Relaxed surfaces of WOs5Al7 (I4mm)

Miller indices refer to the conventional cell with roughly a = 3.1 Å, c = 37.3 Å. A slab's termination, or an adsorbate's site, needn't be the most stable one. Unless it was free, the lattice is the bulk crystal's, which may come from another functional.

A (001) slab (7 Al, 5 Os and 1 W atoms), relaxed in r2SCAN with the first 7 atoms held:
13
Lattice="3.0983 0 0 0 3.0983 0 0 0 31.9934" pbc="T T F"
Os 1.549 1.549 11.624
Al 0 0 12.858
Al 1.549 1.549 14.377
Os 0 0 15.777
Al 1.549 1.549 17.083
Al 0 0 18.613
Os 1.549 1.549 19.937
Al 0 0 7.4
Os 1.549 1.549 8.581
Al 0 0 10.116
W 0 0 21.626
Os 1.549 1.549 23.316
Al 0 0 24.568

A (001) slab (7 Al, 5 Os and 1 W atoms), relaxed in r2SCAN with the first 7 atoms held:
13
Lattice="3.0983 0 0 0 3.0983 0 0 0 31.9945" pbc="T T F"
Os 1.549 1.549 12.022
Al 0 0 13.381
Al 1.549 1.549 14.912
Os 0 0 16.119
Al 1.549 1.549 17.656
Os 0 0 19.165
Al 1.549 1.549 20.4
Al 0 0 7.417
Os 1.549 1.549 8.67
W 0 0 10.355
Al 0 0 21.914
Os 1.549 1.549 23.3
Al 0 0 24.594
